Relaxed point defects in ScRbTe2 (P63/mmc)

Each is one defect in a periodic cell, named by the atoms that it adds and removes. Nearby atoms may have rearranged, and its site needn't be the most stable one. Unless it was free, the lattice is the bulk crystal's, which may come from another functional.

One Te vacancy (Rb14Sc14Te27, charge +2), relaxed in r2SCAN+rVV10:
55
Lattice="8.5909 7.4399 0 -2.1477 11.1599 0 0 0 16.8088" pbc="T T T"
Sc 0.051 7.386 0.022
Sc 4.325 7.51 0.02
Sc 2.065 11.153 0.029
Sc 4.294 14.877 0.055
Te 2.172 6.16 1.622
Te 6.496 6.235 1.609
Te -0.058 9.921 1.625
Te 4.31 9.961 1.615
Te 6.441 13.572 1.607
Te 2.092 13.677 1.615
Rb 0.006 4.985 4.287
Rb 4.331 4.972 4.282
Rb 2.144 8.683 4.256
Rb 6.416 8.675 4.287
Rb 0.011 12.388 4.288
Rb 4.269 12.426 4.282
Rb 6.428 16.083 4.281
Te -0.004 2.482 6.772
Te 2.154 6.207 6.798
Te 6.441 6.2 6.815
Te -0.006 9.912 6.799
Te 4.283 9.929 6.801
Te 2.147 13.642 6.814
Te 6.436 13.641 6.815
Sc 2.158 3.727 8.397
Sc 0.01 7.438 8.409
Sc 4.295 7.453 8.41
Sc 2.136 11.156 8.412
Sc 6.435 11.167 8.4
Sc 4.295 14.881 8.429
Sc 6.442 18.592 8.4
Te 0.016 4.947 9.991
Te 4.298 4.982 10.018
Te 2.15 8.681 10.02
Te 6.456 8.698 9.995
Te -0.019 12.403 9.993
Te 4.282 12.39 10.022
Te 6.466 16.111 10.019
Rb 6.513 6.259 12.515
Rb 6.466 13.558 12.518
Rb 2.065 13.667 12.516
Rb 0 2.486 12.552
Rb 2.103 6.205 12.569
Rb 4.319 9.876 12.569
Rb 0.029 9.967 12.567
Te 4.44 5.055 15.129
Te 4.146 12.468 15.132
Te 6.458 15.956 15.133
Te 2.147 8.684 15.237
Te 0.004 4.863 15.336
Te 6.531 8.73 15.329
Te -0.087 12.457 15.328
Sc 2.427 3.896 16.64
Sc 6.159 11.31 16.643
Sc 6.452 18.281 16.64

One Te vacancy (Rb14Sc14Te27, charge +1, atomic moments summing to 0.4 μB), relaxed in r2SCAN+rVV10:
55
Lattice="8.5909 7.4399 0 -2.1477 11.1599 0 0 0 16.8088" pbc="T T T"
Sc 0.026 7.42 0.018
Sc 4.306 7.475 0.02
Sc 2.103 11.162 0.027
Sc 4.289 14.874 0.034
Te 2.143 6.179 1.632
Te 6.474 6.224 1.624
Te -0.036 9.932 1.64
Te 4.303 9.932 1.632
Te 6.446 13.605 1.614
Te 2.115 13.667 1.633
Rb 0.002 4.907 4.201
Rb 4.323 4.985 4.247
Rb 2.14 8.68 4.232
Rb 6.486 8.713 4.204
Rb -0.056 12.429 4.204
Rb 4.273 12.419 4.248
Rb 6.432 16.083 4.25
Te -0.006 2.484 6.801
Te 2.138 6.201 6.787
Te 6.444 6.208 6.801
Te -0.006 9.928 6.788
Te 4.294 9.919 6.791
Te 2.14 13.642 6.798
Te 6.443 13.633 6.803
Sc 2.16 3.729 8.401
Sc 0.004 7.444 8.4
Sc 4.291 7.444 8.4
Sc 2.145 11.158 8.4
Sc 6.43 11.166 8.407
Sc 4.297 14.881 8.412
Sc 6.443 18.59 8.403
Te 0.013 4.958 9.998
Te 4.306 4.976 10.018
Te 2.151 8.682 10.01
Te 6.448 8.687 9.999
Te -0.007 12.402 9.997
Te 4.281 12.399 10.023
Te 6.458 16.108 10.02
Rb 0.001 2.484 12.576
Rb 2.113 6.21 12.597
Rb 6.495 6.234 12.557
Rb 4.312 9.889 12.588
Rb 0.032 9.953 12.583
Rb 6.453 13.58 12.568
Rb 2.099 13.664 12.562
Te 4.37 5.01 15.163
Te 2.15 8.688 15.222
Te 4.225 12.431 15.173
Te 6.455 16.041 15.165
Te 0.001 4.898 15.28
Te 6.501 8.706 15.285
Te -0.056 12.435 15.271
Sc 2.305 3.822 16.713
Sc 6.293 11.235 16.726
Sc 6.453 18.416 16.718

One Sc vacancy (Rb14Sc13Te28, charge -3), relaxed in r2SCAN+rVV10:
55
Lattice="8.5909 7.4399 0 -2.1477 11.1599 0 0 0 16.8088" pbc="T T T"
Sc 2.105 3.64 0.009
Sc 4.386 7.436 0.005
Te 2.14 6.199 1.549
Te 0.085 9.866 1.644
Te 4.313 9.934 1.603
Te 2.153 13.618 1.597
Te 6.423 13.645 1.598
Te 0.009 2.559 1.653
Te 6.351 6.149 1.657
Rb 4.206 4.915 4.114
Rb 0.001 5.04 4.111
Rb 2.225 8.63 4.112
Rb 6.48 8.664 4.067
Rb -0.024 12.368 4.067
Rb 4.296 12.402 4.111
Rb 6.439 16.161 4.062
Te 0.005 2.482 6.784
Te 2.143 6.199 6.814
Te 6.435 6.202 6.785
Te -0.001 9.911 6.785
Te 4.306 9.918 6.789
Te 2.139 13.63 6.79
Te 6.437 13.651 6.788
Sc 2.151 3.71 8.407
Sc -0.008 7.441 8.408
Sc 4.302 7.445 8.406
Sc -2.145 11.159 8.402
Sc 2.144 11.153 8.397
Sc 6.455 11.157 8.395
Sc 4.295 14.887 8.396
Te 0.01 4.947 10.014
Te 4.308 4.969 10.012
Te 2.14 8.679 10.013
Te 6.449 8.686 10.016
Te 0.011 12.396 10.019
Te 4.303 12.398 9.989
Te 6.442 16.115 10.018
Rb 0.009 2.436 12.739
Rb 2.152 6.195 12.692
Rb 6.472 6.228 12.735
Rb -0.032 9.933 12.734
Rb 4.224 9.965 12.69
Rb 6.446 13.556 12.689
Rb 2.242 13.683 12.686
Te 0.099 12.447 15.145
Te 6.439 16.037 15.149
Te 0.025 4.951 15.203
Te 4.295 4.977 15.203
Te 2.137 8.664 15.2
Te 6.363 8.73 15.154
Te 4.309 12.396 15.251
Sc -0.044 7.511 16.806
Sc 6.492 11.085 16.804
Sc 2.064 11.16 16.796
Sc 4.343 14.956 16.793

One Sc vacancy (Rb14Sc13Te28, charge -2, atomic moments summing to 0.6 μB), relaxed in r2SCAN+rVV10:
55
Lattice="8.5909 7.4399 0 -2.1477 11.1599 0 0 0 16.8088" pbc="T T T"
Sc -0.025 7.508 0.012
Sc 2.077 11.152 0.004
Sc 4.334 14.942 -0.001
Te 0.004 2.567 1.634
Te 2.125 6.186 1.571
Te 6.348 6.163 1.645
Te 0.049 9.897 1.623
Te 4.302 9.936 1.606
Te 2.147 13.637 1.61
Te 6.43 13.638 1.612
Rb 6.478 8.672 4.112
Rb -0.034 12.377 4.114
Rb 6.434 16.167 4.103
Rb 4.211 4.929 4.175
Rb -0.003 5.031 4.173
Rb 2.198 8.644 4.156
Rb 4.288 12.405 4.159
Te 0.004 2.48 6.773
Te 2.143 6.203 6.805
Te 6.437 6.203 6.772
Te -0.005 9.914 6.773
Te 4.304 9.92 6.779
Te 2.139 13.629 6.782
Te 6.433 13.652 6.784
Sc 2.152 3.709 8.405
Sc -0.007 7.444 8.407
Sc 4.305 7.446 8.405
Sc -2.145 11.159 8.402
Sc 2.142 11.151 8.397
Sc 6.455 11.155 8.396
Sc 4.295 14.888 8.396
Te 0.015 4.946 10.017
Te 4.309 4.968 10.019
Te 2.144 8.678 10.024
Te 6.453 8.683 10.029
Te 0.011 12.395 10.03
Te 4.302 12.395 9.996
Te 6.443 16.117 10.028
Rb 2.16 6.193 12.642
Rb 4.249 9.951 12.646
Rb 6.451 13.567 12.628
Rb 2.237 13.667 12.627
Rb 0.015 2.429 12.697
Rb 6.48 6.22 12.687
Rb -0.029 9.925 12.689
Te 0.019 4.957 15.188
Te 4.301 4.959 15.192
Te 2.147 8.659 15.196
Te 6.399 8.699 15.178
Te 0.098 12.433 15.159
Te 4.323 12.409 15.231
Te 6.444 16.031 15.168
Sc 2.114 3.654 16.803
Sc 4.371 7.444 16.798
Sc 6.474 11.088 16.789

One interstitial Te atom (Rb14Sc14Te29, charge -2), relaxed in r2SCAN+rVV10:
57
Lattice="8.5909 7.4399 0 -2.1477 11.1599 0 0 0 16.8088" pbc="T T T"
Sc 8.569 7.431 0.535
Te 6.133 6.01 1.442
Te 0.026 2.793 1.497
Te 2.142 6.197 1.546
Te 0.291 9.783 1.511
Te 4.283 9.944 1.474
Te 2.172 13.648 1.464
Te 6.424 13.61 1.472
Te 8.455 7.385 3.428
Rb 4.267 12.444 4.115
Rb 0.021 4.951 4.179
Rb 4.331 4.978 4.178
Rb 2.197 8.665 4.185
Rb 0.396 12.598 4.232
Rb 6.034 9.133 4.315
Rb 6.697 15.568 4.274
Te -0.012 2.501 6.815
Te 2.139 6.199 6.794
Te 6.436 6.188 6.8
Te 0.02 9.923 6.81
Te 4.181 9.979 6.94
Te 6.416 13.532 6.919
Te 2.206 13.685 6.899
Sc 2.118 3.723 8.428
Sc 4.306 7.41 8.423
Sc 8.582 7.438 8.351
Sc 0.01 7.456 8.426
Sc 6.44 11.116 8.502
Sc 2.092 11.184 8.505
Sc 4.308 14.912 8.484
Te 6.459 8.63 10.035
Te -0.062 12.413 10.038
Te 6.473 16.155 10.022
Te -0.003 4.971 10.059
Te 4.279 4.958 10.06
Te 2.149 8.672 10.057
Te 4.291 12.41 10.109
Rb -0.025 2.466 12.646
Rb 2.14 6.203 12.572
Rb 6.478 6.193 12.641
Rb -0.017 9.95 12.638
Rb 4.385 9.86 12.623
Rb 2.055 13.582 12.633
Rb 6.451 13.76 12.637
Te 0.008 5 15.048
Te 4.258 4.956 15.021
Te 2.168 8.67 15.035
Te 4.313 12.387 15.046
Te 6.52 8.629 15.235
Te -0.083 12.357 15.235
Te 6.463 16.216 15.249
Sc 4.28 14.867 16.643
Sc 2.145 3.745 16.669
Sc 0.034 7.45 16.704
Sc 4.271 7.425 16.686
Sc 2.157 11.159 16.666
Sc 6.467 11.158 16.685

One interstitial Te atom (Rb14Sc14Te29, charge -1, atomic moments summing to 0.6 μB), loosely relaxed in r2SCAN+rVV10:
57
Lattice="8.5909 7.4399 0 -2.1477 11.1599 0 0 0 16.8088" pbc="T T T"
Sc 8.474 7.38 0.408
Te 6.019 5.961 1.123
Te 0.06 2.658 1.534
Te 2.12 6.227 1.547
Te 4.288 9.931 1.505
Te 2.111 13.614 1.537
Te 0.169 9.864 1.571
Te 6.395 13.59 1.565
Te 7.644 6.98 3.347
Rb 0.212 4.936 4.208
Rb 4.521 5.097 4.168
Rb 2.366 8.694 4.202
Rb -0.069 12.356 4.17
Rb 4.16 12.542 4.177
Rb -1.315 8.139 4.283
Rb 6.389 9.856 4.265
Te 2.195 6.22 6.81
Te 2.128 13.674 6.815
Te 0.052 2.501 6.889
Te 6.481 6.214 6.886
Te 0.08 9.95 6.867
Te 4.266 9.953 6.923
Te 6.447 13.539 6.867
Sc 0.044 7.442 8.435
Sc -2.125 11.145 8.416
Sc 4.297 14.905 8.418
Sc 2.179 3.747 8.454
Sc 4.349 7.426 8.455
Sc 6.459 11.136 8.51
Sc 2.163 11.205 8.498
Te 6.474 16.103 10.01
Te 0.025 4.978 10.053
Te 4.327 4.957 10.07
Te 2.158 8.682 10.055
Te 6.496 8.653 10.071
Te 0 12.426 10.051
Te 4.316 12.432 10.086
Rb 0.012 2.508 12.644
Rb 2.145 6.208 12.578
Rb 6.496 6.179 12.649
Rb 4.334 9.844 12.576
Rb -0.072 9.971 12.587
Rb 2.093 13.578 12.635
Rb 6.463 13.689 12.624
Te 2.043 8.716 15.037
Te 4.251 4.937 15.053
Te 0.001 4.991 15.127
Te 4.3 12.29 15.052
Te 6.494 8.658 15.198
Te -0.093 12.35 15.235
Te 6.443 16.161 15.261
Sc 4.13 7.555 16.606
Sc 4.291 14.678 16.619
Sc 2.159 3.732 16.695
Sc 6.474 11.128 16.725
Sc 2.109 11.178 16.714
Sc -0.022 7.437 16.765

One interstitial Sc atom (Rb14Sc15Te28, charge +3), relaxed in r2SCAN+rVV10:
57
Lattice="8.5909 7.4399 0 -2.1477 11.1599 0 0 0 16.8088" pbc="T T T"
Sc 0.002 12.396 1.241
Te -0.143 2.542 1.61
Te 6.382 6.174 1.62
Te 2.142 6.263 1.627
Te 0.007 9.761 1.625
Te 4.346 9.905 1.622
Te 6.439 13.644 1.574
Te 2.279 13.723 1.622
Rb -0.014 4.996 4.322
Rb 4.278 4.982 4.341
Rb 2.174 8.684 4.343
Rb 6.427 8.656 4.343
Rb 4.331 12.392 4.327
Rb 6.41 16.095 4.323
Rb -0.003 12.4 4.59
Te -0.035 2.504 6.843
Te 2.141 6.199 6.823
Te 6.442 6.198 6.824
Te -0.011 9.88 6.842
Te 4.292 9.925 6.825
Te 6.439 13.64 6.833
Te 2.18 13.652 6.844
Sc 2.154 3.728 8.417
Sc 0 7.412 8.429
Sc 4.295 7.44 8.411
Sc 8.58 7.443 8.417
Sc 2.149 11.15 8.42
Sc 6.419 11.172 8.432
Sc 4.318 14.893 8.431
Te 0.005 4.938 10.013
Te 4.306 4.963 9.999
Te 2.147 8.671 10
Te 6.439 8.682 10.002
Te 0.001 12.402 9.996
Te 4.281 12.407 10.017
Te 6.464 16.132 10.012
Rb 0.009 2.441 12.495
Rb 2.159 6.185 12.472
Rb 6.456 6.207 12.472
Rb 4.277 9.918 12.47
Rb 0.03 9.952 12.492
Rb 6.453 13.644 12.453
Rb 2.109 13.655 12.494
Te -0.037 4.938 15.112
Te 4.361 4.989 15.137
Te 2.13 8.614 15.131
Te 6.386 8.722 15.128
Te 4.302 12.457 15.096
Te 6.492 16.098 15.112
Te 0 12.404 15.341
Sc 2.453 10.955 16.641
Sc 2.176 4.085 16.661
Sc -0.016 7.332 16.729
Sc 8.258 7.286 16.652
Sc 6.35 11.233 16.729
Sc 4.395 14.921 16.723
Sc 4.296 7.448 16.774

One interstitial Sc atom (Rb14Sc15Te28, charge +2, atomic moments summing to 0.8 μB), relaxed in r2SCAN+rVV10:
57
Lattice="8.5909 7.4399 0 -2.1477 11.1599 0 0 0 16.8088" pbc="T T T"
Sc 0.078 12.342 1.227
Te -0.092 2.524 1.6
Te 6.386 6.182 1.602
Te 2.137 6.255 1.618
Te 4.336 9.913 1.615
Te 6.445 13.628 1.561
Te -0.077 9.706 1.668
Te 2.295 13.784 1.651
Rb -0.016 4.997 4.281
Rb 4.277 5.009 4.315
Rb 2.173 8.69 4.296
Rb 6.428 8.659 4.294
Rb 4.335 12.387 4.287
Rb 6.372 16.073 4.297
Rb -0.01 12.401 4.536
Te -0.032 2.503 6.828
Te 2.139 6.2 6.809
Te 6.44 6.203 6.817
Te -0.016 9.881 6.823
Te 4.29 9.924 6.811
Te 6.438 13.635 6.826
Te 2.179 13.652 6.826
Sc 2.157 3.727 8.412
Sc 0.001 7.415 8.423
Sc 4.293 7.442 8.409
Sc 8.58 7.444 8.415
Sc 2.147 11.149 8.414
Sc 6.419 11.167 8.427
Sc 4.315 14.892 8.427
Te 0.008 4.937 10.015
Te 4.306 4.962 10.007
Te 2.147 8.672 10.006
Te 6.437 8.682 10.011
Te 0.001 12.401 10.003
Te 4.282 12.406 10.022
Te 6.465 16.132 10.017
Rb 0.002 2.443 12.531
Rb 2.159 6.187 12.511
Rb 6.459 6.201 12.507
Rb 4.274 9.919 12.517
Rb 0.037 9.953 12.539
Rb 6.463 13.642 12.486
Rb 2.114 13.65 12.54
Te -0.025 4.939 15.129
Te 2.136 8.608 15.146
Te 6.385 8.707 15.139
Te 4.339 12.46 15.103
Te 6.486 16.095 15.118
Te 4.364 4.993 15.153
Te -0.017 12.415 15.292
Sc 2.179 4.053 16.668
Sc 8.314 7.299 16.671
Sc -0.005 7.359 16.727
Sc 2.355 11.043 16.656
Sc 6.351 11.203 16.736
Sc 4.384 14.903 16.729
Sc 4.288 7.477 16.781

Te in place of one Rb atom (Rb13Sc14Te29, charge +1), loosely relaxed in r2SCAN+rVV10:
56
Lattice="8.5909 7.4399 0 -2.1477 11.1599 0 0 0 16.8088" pbc="T T T"
Sc 2.187 3.661 0.001
Sc 4.121 7.365 0.008
Te 6.44 6.289 1.47
Te 4.359 9.869 1.521
Te 0.011 2.46 1.58
Te 2.105 6.164 1.617
Te 0.049 9.891 1.628
Te 2.193 13.638 1.635
Te 6.445 13.651 1.611
Rb -0.017 4.926 4.198
Rb 4.37 5.015 4.196
Rb 2.228 8.67 4.197
Rb 6.472 8.666 4.2
Rb 4.326 12.301 4.198
Rb 0.01 12.401 4.198
Rb 6.379 16.173 4.2
Te 0.01 2.459 6.812
Te 2.111 6.16 6.78
Te 0.046 9.893 6.765
Te 2.195 13.639 6.756
Te 6.445 13.652 6.778
Te 6.443 6.291 6.917
Te 4.358 9.868 6.872
Sc 2.186 3.658 8.394
Sc -0.02 7.43 8.419
Sc 4.125 7.364 8.386
Sc -1.994 11.141 8.419
Sc 2.184 11.161 8.403
Sc 6.482 11.228 8.428
Sc 4.304 14.887 8.411
Te 0.054 4.893 10.041
Te 4.314 4.966 10.019
Te 2.115 8.655 10.036
Te 0.065 12.402 9.997
Te 4.311 12.41 10.023
Te 6.472 16.097 10.021
Te 6.64 8.766 10.202
Rb 2.13 6.136 12.6
Rb 6.476 6.158 12.6
Rb -0.095 10.043 12.599
Rb 4.131 9.96 12.601
Te 7.716 10.079 12.605
Rb 6.469 13.617 12.6
Rb 2.058 13.665 12.599
Te 6.642 8.766 15.004
Te 0.051 4.889 15.16
Te 4.315 4.966 15.184
Te 2.114 8.658 15.167
Te 0.063 12.403 15.21
Te 4.311 12.409 15.182
Te 6.47 16.097 15.184
Sc -0.021 7.431 16.781
Sc -1.994 11.14 16.787
Sc 2.185 11.161 16.801
Sc 6.481 11.227 16.775
Sc 4.301 14.885 16.792

Te in place of one Rb atom (Rb13Sc14Te29, charge -1), relaxed in r2SCAN+rVV10:
56
Lattice="8.5909 7.4399 0 -2.1477 11.1599 0 0 0 16.8088" pbc="T T T"
Sc 0.009 7.409 0.006
Sc 4.336 7.458 0.022
Sc 2.148 11.13 0.034
Sc 4.301 14.879 0.012
Sc 2.169 3.73 0.066
Sc -2.141 11.156 0.074
Sc 6.455 11.157 0.066
Te 2.162 6.227 1.647
Te 2.178 13.631 1.648
Te 6.43 13.661 1.647
Te -0.004 2.489 1.694
Te 6.433 6.174 1.661
Te -0.002 9.879 1.653
Te 4.288 9.921 1.666
Rb 4.235 4.913 4.189
Rb -0.039 5.016 4.179
Rb 2.11 8.736 4.183
Rb 6.387 8.668 4.179
Rb -0.004 12.397 4.186
Rb 4.27 12.431 4.205
Rb 6.44 16.155 4.204
Te -0.073 2.519 6.685
Te 6.332 6.176 6.722
Te 2.091 6.298 6.718
Te 4.236 9.947 6.748
Te -0.036 9.969 6.793
Te 2.091 13.627 6.811
Te 6.376 13.693 6.754
Sc 2.078 3.88 8.288
Sc 8.422 7.42 8.288
Sc 6.418 11.19 8.332
Sc -0.069 7.482 8.384
Sc 4.253 7.469 8.389
Sc 2.185 11.112 8.408
Sc 4.241 14.885 8.407
Te -0.19 12.515 9.78
Te -0.061 5 9.895
Te 6.39 8.721 9.894
Te 4.263 4.991 9.996
Te 2.122 8.674 10.046
Te 4.262 12.405 10.017
Te 6.398 16.147 10.003
Te 0.932 1.942 12.292
Rb 2.045 5.896 12.615
Rb 6.619 6.441 12.614
Rb 4.444 9.881 12.633
Rb 6.51 13.527 12.629
Rb 0.035 9.895 12.656
Rb 2.207 13.651 12.651
Te 4.333 4.985 15.215
Te 2.184 8.637 15.196
Te 4.313 12.375 15.238
Te 6.455 16.106 15.218
Te 0.002 4.91 15.283
Te 6.494 8.712 15.289
Te 0.012 12.397 15.411

Te in place of one Rb atom (Rb13Sc14Te29, charge -3), relaxed in r2SCAN+rVV10:
56
Lattice="8.5909 7.4399 0 -2.1477 11.1599 0 0 0 16.8088" pbc="T T T"
Sc 0.031 7.429 0.019
Sc 4.305 7.467 0.011
Sc 2.125 11.146 0.012
Sc 2.161 3.737 0.11
Sc -2.14 11.135 0.126
Sc 6.431 11.159 0.107
Te 2.179 6.227 1.676
Te 6.415 6.16 1.663
Te 0.015 9.881 1.684
Te 4.26 9.925 1.665
Te 2.187 13.631 1.654
Te 6.428 13.67 1.653
Te -0.003 2.48 1.762
Rb 4.276 4.929 4.196
Rb 0.009 5.041 4.196
Rb 6.368 8.645 4.196
Rb 2.161 8.676 4.197
Rb 0.06 12.363 4.196
Rb 4.317 12.395 4.195
Rb 6.428 16.137 4.196
Te -0.005 2.482 6.632
Te 2.175 6.227 6.719
Te 6.41 6.159 6.732
Te 0.012 9.882 6.709
Te 4.252 9.928 6.731
Te 2.186 13.635 6.74
Te 6.42 13.671 6.738
Sc 2.156 3.737 8.284
Sc -2.144 11.136 8.267
Sc 6.426 11.16 8.288
Sc 0.025 7.43 8.375
Sc 4.298 7.467 8.385
Sc 2.118 11.15 8.384
Sc 4.295 14.881 8.403
Te 0.004 4.937 9.792
Te 6.489 8.687 9.787
Te -0.038 12.416 9.79
Te 4.312 4.983 10.009
Te 4.271 12.399 10.005
Te 6.464 16.096 10
Te 2.15 8.679 10.077
Te -0.03 2.474 12.6
Rb 1.942 5.908 12.599
Rb 6.619 6.483 12.6
Rb 4.675 9.884 12.601
Rb -0.151 10.248 12.599
Rb 6.617 13.34 12.6
Rb 1.789 13.629 12.599
Te 2.155 8.676 15.126
Te 4.317 4.983 15.194
Te 4.276 12.4 15.197
Te 6.468 16.093 15.205
Te 0.008 4.935 15.411
Te 6.495 8.689 15.415
Te -0.031 12.413 15.416
Sc 4.299 14.881 16.803

Te in place of one Rb atom (Rb13Sc14Te29, charge -2, atomic moments summing to 0.6 μB), relaxed in r2SCAN+rVV10:
56
Lattice="8.5909 7.4399 0 -2.1477 11.1599 0 0 0 16.8088" pbc="T T T"
Sc 0.022 7.446 0.02
Sc 4.289 7.449 0.017
Sc 2.142 11.14 0.016
Sc 2.167 3.728 0.091
Sc -2.143 11.137 0.09
Sc 6.428 11.164 0.09
Te 6.422 6.167 1.649
Te 2.186 13.629 1.648
Te 6.428 13.669 1.646
Te 0 2.475 1.727
Te 2.164 6.221 1.663
Te 0.01 9.894 1.672
Te 4.268 9.917 1.66
Rb 4.282 4.937 4.197
Rb 0.001 5.019 4.196
Rb 6.39 8.644 4.197
Rb 2.155 8.677 4.197
Rb 0.048 12.371 4.197
Rb 4.321 12.396 4.197
Rb 6.429 16.132 4.197
Te -0.005 2.477 6.666
Te 2.162 6.22 6.731
Te 6.418 6.167 6.746
Te 0.008 9.894 6.723
Te 4.266 9.919 6.733
Te 2.185 13.631 6.746
Te 6.427 13.668 6.749
Sc 2.163 3.728 8.302
Sc 6.424 11.165 8.305
Sc 6.445 18.579 8.303
Sc 0.02 7.448 8.376
Sc 4.284 7.451 8.377
Sc 2.139 11.141 8.377
Sc 4.298 14.879 8.406
Te 0.005 4.952 9.801
Te 6.456 8.678 9.811
Te -0.005 12.401 9.815
Te 4.311 4.978 10.005
Te 4.273 12.398 10.003
Te 6.463 16.098 10.007
Te 2.153 8.676 10.064
Te -0.034 2.538 12.605
Rb 1.967 5.947 12.6
Rb 6.595 6.449 12.6
Rb 4.616 9.886 12.6
Rb -0.13 10.205 12.6
Rb 6.596 13.38 12.6
Rb 1.842 13.635 12.601
Te 2.155 8.672 15.14
Te 4.315 4.976 15.196
Te 4.278 12.398 15.199
Te 6.464 16.095 15.197
Te 0.009 4.952 15.401
Te 6.46 8.679 15.391
Te -0.002 12.401 15.387
Sc 4.3 14.878 16.798

Te in place of one Sc atom (Rb14Sc13Te29, charge +1), loosely relaxed in r2SCAN+rVV10:
56
Lattice="8.5909 7.4399 0 -2.1477 11.1599 0 0 0 16.8088" pbc="T T T"
Sc 2.214 11.158 0.005
Sc 4.263 14.835 0.007
Te 0.004 2.536 1.602
Te 2.138 6.189 1.647
Te 6.392 6.184 1.61
Te 0.053 9.906 1.612
Te 4.3 9.911 1.616
Te 2.154 13.648 1.622
Te 6.445 13.636 1.628
Rb 6.45 8.682 4.22
Rb -0.001 12.411 4.223
Rb 4.295 12.401 4.227
Rb 6.439 16.122 4.216
Rb 4.293 4.949 4.251
Rb -0.018 4.969 4.258
Rb 2.166 8.68 4.251
Te 0 2.479 6.795
Te 2.146 6.2 6.798
Te 6.443 6.205 6.792
Te -0.005 9.922 6.79
Te 4.299 9.925 6.795
Te 2.145 13.634 6.795
Te 6.432 13.645 6.796
Sc 0.001 0.001 8.4
Sc 2.153 3.716 8.4
Sc -0.004 7.44 8.398
Sc 4.299 7.447 8.4
Sc 2.147 11.157 8.399
Sc 6.448 11.161 8.401
Sc 4.293 14.885 8.399
Te 0.013 4.955 10.002
Te 4.301 4.969 10.002
Te 2.144 8.678 10.003
Te 6.452 8.681 10.012
Te 0.002 12.396 10.009
Te 4.3 12.402 10.001
Te 6.445 16.125 10.005
Rb 4.283 9.925 12.547
Rb 6.461 13.637 12.54
Rb 2.154 13.654 12.546
Rb 0.005 2.48 12.583
Rb 2.152 6.204 12.575
Rb 6.448 6.19 12.576
Rb -0.005 9.921 12.58
Te 4.308 12.416 15.15
Te 0.003 4.968 15.172
Te 4.291 4.955 15.176
Te 2.148 8.692 15.182
Te 6.398 8.699 15.188
Te 0.054 12.421 15.193
Te 6.445 16.07 15.193
Te 0.002 0.001 16.804
Sc 2.182 3.772 16.792
Sc 0.023 7.392 16.806
Sc 4.235 7.445 16.794
Sc 6.422 11.215 16.803

Te in place of one Sc atom (Rb14Sc13Te29, charge -1), loosely relaxed in r2SCAN+rVV10:
56
Lattice="8.5909 7.4399 0 -2.1477 11.1599 0 0 0 16.8088" pbc="T T T"
Sc 2.107 3.72 0.102
Sc 4.28 7.367 0.124
Sc 0.044 7.458 0.111
Sc 2.19 11.068 0.144
Sc 6.487 11.225 0.106
Sc 4.215 14.901 0.156
Te 0 2.522 1.595
Te 6.381 6.186 1.635
Te 0.043 9.884 1.61
Te 2.128 6.182 1.693
Te 4.341 9.918 1.697
Te 2.12 13.601 1.707
Te 6.429 13.67 1.702
Rb -0.02 4.943 4.212
Rb 4.29 4.948 4.218
Rb 2.155 8.688 4.21
Rb 6.51 8.658 4.164
Rb -0.075 12.36 4.152
Rb 4.294 12.405 4.214
Rb 6.443 16.192 4.154
Te 0.007 2.464 6.801
Te 2.142 6.205 6.798
Te 6.451 6.22 6.793
Te -0.018 9.923 6.798
Te 4.307 9.922 6.786
Te 2.132 13.63 6.786
Te 6.437 13.657 6.784
Sc -0.001 0.004 8.437
Sc 2.161 3.714 8.398
Sc -0.015 7.437 8.399
Sc 4.299 7.46 8.395
Sc 2.134 11.151 8.389
Sc 6.465 11.158 8.389
Sc 4.293 14.903 8.382
Te 4.303 12.406 9.946
Te 0.037 4.945 10.006
Te 4.3 4.997 9.996
Te 2.127 8.666 10.002
Te 6.433 8.707 10.045
Te 0.027 12.403 10.045
Te 6.43 16.106 10.04
Rb 6.475 13.452 12.529
Rb 2.33 13.763 12.532
Rb 2.165 6.199 12.649
Rb -0.028 9.891 12.65
Rb 4.103 10.056 12.556
Rb 0.028 2.457 12.659
Rb 6.429 6.234 12.657
Te 6.064 8.886 15.124
Te 0.411 12.525 15.108
Te 6.399 15.726 15.131
Te 0.034 4.949 15.227
Te 2.133 8.662 15.242
Te 0.008 0.014 15.33
Te 4.279 4.965 15.256
Te 4.33 12.467 15.266

Rb in place of one Te atom (Rb15Sc14Te27, charge +1), relaxed in r2SCAN+rVV10:
56
Lattice="8.5909 7.4399 0 -2.1477 11.1599 0 0 0 16.8088" pbc="T T T"
Sc 0.037 7.426 0.032
Sc 4.313 7.507 0.037
Sc 2.088 11.15 0.027
Sc 4.298 14.858 0.032
Rb -0.009 2.543 1.633
Te 2.14 6.102 1.6
Te 6.516 6.247 1.614
Te -0.088 9.948 1.639
Te 4.334 9.954 1.64
Te 6.482 13.537 1.593
Te 2.079 13.67 1.619
Rb 4.326 4.955 4.217
Rb 2.139 8.673 4.163
Rb 4.292 12.439 4.215
Rb 6.406 16.08 4.224
Rb 0.003 5.171 4.369
Rb 6.272 8.583 4.361
Rb 0.169 12.305 4.362
Te -0.005 2.484 6.697
Te 2.188 6.227 6.806
Te 6.436 6.168 6.835
Te -0.004 9.87 6.801
Te 4.251 9.944 6.803
Te 2.178 13.654 6.834
Te 6.412 13.66 6.84
Sc 2.166 3.73 8.38
Sc 0.02 7.426 8.427
Sc 4.304 7.468 8.424
Sc 2.123 11.153 8.421
Sc 6.427 11.172 8.383
Sc 6.443 18.584 8.377
Sc 4.296 14.882 8.479
Te 0.025 4.926 9.977
Te 4.291 5.001 10.03
Te 2.154 8.68 10.033
Te 6.471 8.713 9.975
Te -0.035 12.404 9.975
Te 4.27 12.372 10.033
Te 6.485 16.114 10.03
Rb 6.572 6.299 12.519
Rb 6.462 13.49 12.519
Rb 2 13.709 12.517
Rb -0.002 2.483 12.59
Rb 2.086 6.214 12.624
Rb 4.326 9.841 12.62
Rb 0.061 9.976 12.618
Te 4.025 12.507 15.031
Te 6.481 15.86 15.041
Te 4.54 5.135 15.054
Te 2.156 8.684 15.219
Te 0.004 4.847 15.344
Te 6.548 8.754 15.346
Te -0.118 12.452 15.327
Sc 2.561 3.93 16.511
Sc 6.013 11.381 16.543
Sc 6.458 18.144 16.527
